Relaxed structures from a DFT study of InCl3 adsorbed on Si(111), with one H on each top Si atom

They can include metastable forms and reference structures, such as a clean host or a free molecule. Learned potentials proposed many of the starting structures, and made any amorphous part.

A slab (Cl3H18InSi54), relaxed in r2SCAN+rVV10 with the first 27 atoms held:
76
Lattice="11.531 0 0 -5.7655 9.9862 0 0 0 31" pbc="T T F"
H 1.922 1.11 5
H 5.766 1.11 5
H 9.609 1.11 5
H 0 4.438 5
H 3.844 4.438 5
H 7.687 4.438 5
H -1.922 7.767 5
H 1.922 7.767 5
H 5.766 7.767 5
Si 1.922 1.11 6.496
Si 5.766 1.11 6.496
Si 9.609 1.11 6.496
Si 0 4.438 6.496
Si 3.844 4.438 6.496
Si 7.687 4.438 6.496
Si -1.922 7.767 6.496
Si 1.922 7.767 6.496
Si 5.766 7.767 6.496
Si 0 0 7.28
Si 3.844 0 7.28
Si 7.687 0 7.28
Si -1.922 3.329 7.28
Si 1.922 3.329 7.28
Si 5.766 3.329 7.28
Si -3.844 6.657 7.28
Si 0 6.657 7.28
Si 3.844 6.657 7.28
Si 3.843 -0.001 9.627
Si 7.688 -0.001 9.627
Si -1.923 3.328 9.631
Si 1.923 3.328 9.631
Si 5.766 3.33 9.627
Si 0 6.658 9.631
Si 3.847 6.659 9.629
Si 7.684 6.659 9.629
Si 5.766 9.983 9.629
Si 0.001 2.216 10.416
Si 3.846 2.218 10.413
Si 7.686 2.218 10.413
Si -1.924 5.549 10.416
Si 1.925 5.549 10.416
Si 5.766 5.547 10.419
Si -3.843 8.876 10.418
Si 0.001 8.878 10.413
Si 3.844 8.876 10.418
Si 0.001 2.185 12.773
Si 3.848 2.217 12.761
Si 7.685 2.217 12.761
Si -1.951 5.564 12.773
Si 1.952 5.564 12.774
Si 5.766 5.55 12.77
Si -3.845 8.875 12.769
Si 0.001 8.879 12.761
Si 3.846 8.875 12.769
Si 0.001 4.438 13.412
Si 1.938 1.104 13.541
Si 5.767 1.109 13.53
Si 9.596 1.104 13.541
Si 3.857 4.427 13.541
Si 7.677 4.427 13.541
Si -1.918 7.781 13.541
Si 1.92 7.781 13.541
Si 5.767 7.766 13.541
H 0 4.438 14.949
H 1.946 1.105 15.033
H 5.768 1.109 15.024
H 9.588 1.105 15.033
H 3.859 4.42 15.033
H 7.674 4.42 15.033
H -1.913 7.787 15.033
H 1.916 7.787 15.033
H 5.767 7.766 15.035
In -0.004 4.439 16.992
Cl 0 2.133 17.258
Cl -2.003 5.588 17.258
Cl 1.99 5.595 17.261

A slab (Cl3H18InSi54), relaxed in r2SCAN+rVV10 with the first 27 atoms held:
76
Lattice="11.531 0 0 -5.7655 9.9862 0 0 0 31" pbc="T T F"
H 1.922 1.11 5
H 5.766 1.11 5
H 9.609 1.11 5
H 0 4.438 5
H 3.844 4.438 5
H 7.687 4.438 5
H -1.922 7.767 5
H 1.922 7.767 5
H 5.766 7.767 5
Si 1.922 1.11 6.496
Si 5.766 1.11 6.496
Si 9.609 1.11 6.496
Si 0 4.438 6.496
Si 3.844 4.438 6.496
Si 7.687 4.438 6.496
Si -1.922 7.767 6.496
Si 1.922 7.767 6.496
Si 5.766 7.767 6.496
Si 0 0 7.28
Si 3.844 0 7.28
Si 7.687 0 7.28
Si -1.922 3.329 7.28
Si 1.922 3.329 7.28
Si 5.766 3.329 7.28
Si -3.844 6.657 7.28
Si 0 6.657 7.28
Si 3.844 6.657 7.28
Si -0.001 0.001 9.63
Si 7.689 0.001 9.63
Si -1.921 3.327 9.63
Si 1.919 3.327 9.631
Si 5.769 3.327 9.631
Si -3.841 6.659 9.626
Si -0.002 6.659 9.626
Si 3.844 6.661 9.631
Si -1.921 9.983 9.626
Si 0 2.218 10.424
Si 3.845 2.216 10.411
Si 7.69 2.218 10.424
Si -1.921 5.547 10.412
Si 1.921 5.549 10.41
Si 5.769 5.549 10.411
Si -3.843 8.877 10.413
Si 0.002 8.877 10.412
Si 3.845 8.878 10.424
Si 0 2.218 12.778
Si 3.845 2.186 12.765
Si 7.691 2.218 12.778
Si -1.921 5.551 12.76
Si 1.894 5.564 12.765
Si 5.796 5.564 12.766
Si -3.84 8.875 12.76
Si -0.002 8.875 12.76
Si 3.845 8.878 12.778
Si 3.845 4.438 13.406
Si 1.916 1.1 13.541
Si 5.776 1.1 13.541
Si 9.611 1.109 13.546
Si -0.01 4.436 13.541
Si 7.702 4.435 13.541
Si -1.92 7.766 13.53
Si 1.919 7.778 13.541
Si 5.771 7.778 13.542
H 3.842 4.438 14.942
H 1.932 1.083 15.033
H 5.759 1.083 15.033
H 9.612 1.108 15.04
H -0.015 4.458 15.033
H 7.71 4.458 15.033
H -1.92 7.766 15.024
H 1.896 7.772 15.032
H 5.794 7.772 15.033
In 3.848 4.443 16.981
Cl 1.856 3.282 17.25
Cl 5.851 3.299 17.24
Cl 3.84 6.75 17.24

A slab (Cl3H18InSi54), relaxed in r2SCAN+rVV10 with the first 27 atoms held:
76
Lattice="11.531 0 0 -5.7655 9.9862 0 0 0 31" pbc="T T F"
H 1.922 1.11 5
H 5.766 1.11 5
H 9.609 1.11 5
H 0 4.438 5
H 3.844 4.438 5
H 7.687 4.438 5
H -1.922 7.767 5
H 1.922 7.767 5
H 5.766 7.767 5
Si 1.922 1.11 6.496
Si 5.766 1.11 6.496
Si 9.609 1.11 6.496
Si 0 4.438 6.496
Si 3.844 4.438 6.496
Si 7.687 4.438 6.496
Si -1.922 7.767 6.496
Si 1.922 7.767 6.496
Si 5.766 7.767 6.496
Si 0 0 7.28
Si 3.844 0 7.28
Si 7.687 0 7.28
Si -1.922 3.329 7.28
Si 1.922 3.329 7.28
Si 5.766 3.329 7.28
Si -3.844 6.657 7.28
Si 0 6.657 7.28
Si 3.844 6.657 7.28
Si -0.001 0.001 9.63
Si 7.689 0.001 9.63
Si -1.921 3.327 9.63
Si 1.919 3.327 9.631
Si 5.769 3.327 9.631
Si -3.841 6.659 9.626
Si -0.003 6.659 9.626
Si 3.844 6.661 9.631
Si -1.922 9.983 9.626
Si -0.001 2.218 10.424
Si 3.845 2.216 10.411
Si 7.69 2.218 10.425
Si -1.921 5.547 10.412
Si 1.921 5.549 10.411
Si 5.769 5.549 10.411
Si -3.844 8.877 10.412
Si 0.001 8.877 10.412
Si 3.845 8.878 10.424
Si 0 2.218 12.778
Si 3.845 2.186 12.765
Si 7.691 2.217 12.778
Si -1.921 5.551 12.76
Si 1.894 5.564 12.766
Si 5.795 5.564 12.765
Si -3.84 8.875 12.76
Si -0.002 8.875 12.76
Si 3.845 8.878 12.778
Si 3.845 4.438 13.408
Si 1.916 1.1 13.541
Si 5.775 1.1 13.541
Si 9.611 1.109 13.546
Si -0.011 4.436 13.541
Si 7.701 4.435 13.541
Si -1.921 7.767 13.53
Si 1.919 7.778 13.541
Si 5.771 7.777 13.541
H 3.849 4.436 14.943
H 1.932 1.083 15.033
H 5.759 1.083 15.033
H 9.611 1.109 15.04
H -0.018 4.458 15.033
H 7.707 4.457 15.033
H -1.921 7.766 15.024
H 1.896 7.773 15.033
H 5.795 7.772 15.033
In 3.848 4.437 16.984
Cl 1.85 3.284 17.243
Cl 5.845 3.285 17.249
Cl 3.846 6.744 17.243
